Relaxed crystal structures

In4Sb2S9 (P-3c1), relaxed in r2SCAN:
{"group": "P-3c1", "cell": {"a": 6.696, "c": 18.136}, "sites": [["In", "4d", "1/3", "2/3", 0.0211], ["In", "4d", "1/3", "2/3", 0.3164], ["Sb", "4c", 0, 0, 0.1485], ["S", "6f", 0.3167, 0, 0.25], ["S", "12g", 0.035, 0.3739, 0.919]]}

Ag2ZnIn2S5 (Cm), relaxed in r2SCAN:
{"group": "Cm", "cell": {"a": 20.972, "b": 3.984, "c": 5.849, "beta": 106.12}, "sites": [["Ag", "2a", 0, 0, 0], ["Ag", "2a", 0.2118, 0, 0.206], ["Zn", "2a", 0.4117, 0, 0.4127], ["In", "2a", 0.6032, 0, 0.6118], ["In", "2a", 0.8092, 0, 0.8003], ["S", "2a", 0.1066, 0, 0.8678], ["S", "2a", 0.3167, 0, 0.067], ["S", "2a", 0.5033, 0, 0.2746], ["S", "2a", 0.7061, 0, 0.4747], ["S", "2a", 0.903, 0, 0.6209]]}

Ag2ZnIn2S5 (C2221), relaxed in r2SCAN:
{"group": "C222_1", "cell": {"a": 5.734, "b": 28.399, "c": 5.773}, "sites": [["Ag", "4b", 0, 0.4491, 0.25], ["Ag", "4b", 0, 0.8443, 0.25], ["In", "4b", 0, 0.0521, 0.25], ["In", "4b", 0, 0.6547, 0.25], ["Zn", "4b", 0, 0.2493, 0.25], ["S", "4a", 0.2382, 0, 0], ["S", "8c", 0.7487, 0.1033, 0.0079], ["S", "8c", 0.2581, 0.207, 0.0039]]}

AgInGeSe4 (I-4), relaxed in r2SCAN:
{"group": "I-4", "cell": {"a": 5.83, "c": 10.999}, "sites": [["Ag", "2a", 0, 0, 0], ["In", "2c", 0, 0.5, 0.25], ["Ge", "2b", 0, 0, 0.5], ["Se", "8g", 0.2042, 0.2526, 0.6308]]}

ZnInAsSe (R3m), relaxed in r2SCAN:
{"group": "R3m", "cell": {"a": 4.192, "c": 20.369}, "sites": [["Zn", "3a", 0, 0, 0], ["In", "3a", 0, 0, 0.4968], ["As", "3a", 0, 0, 0.1192], ["Se", "3a", 0, 0, 0.6276]]}

ZnInAsSe (Pmn21), relaxed in r2SCAN:
{"group": "Pmn2_1", "cell": {"a": 4.187, "b": 8.345, "c": 5.866}, "sites": [["In", "2a", 0, 0.1225, 0], ["Zn", "2a", 0, 0.6215, 1.0025], ["As", "2a", 0, 0.858, 0.7614], ["Se", "2a", 0, 0.3873, 0.7402]]}

CdInAsS (R3m), relaxed in r2SCAN:
{"group": "R3m", "cell": {"a": 4.251, "c": 20.731}, "sites": [["Cd", "3a", 0, 0, 0], ["In", "3a", 0, 0, 0.4983], ["As", "3a", 0, 0, 0.8734], ["S", "3a", 0, 0, 0.3757]]}

CdInAsS (Pmn21), relaxed in r2SCAN:
{"group": "Pmn2_1", "cell": {"a": 4.25, "b": 8.456, "c": 5.996}, "sites": [["In", "2a", 0, 0.1217, 0], ["Cd", "2a", 0, 0.6252, 0.0264], ["As", "2a", 0, 0.8668, 0.7525], ["S", "2a", 0, 0.3778, 0.7734]]}
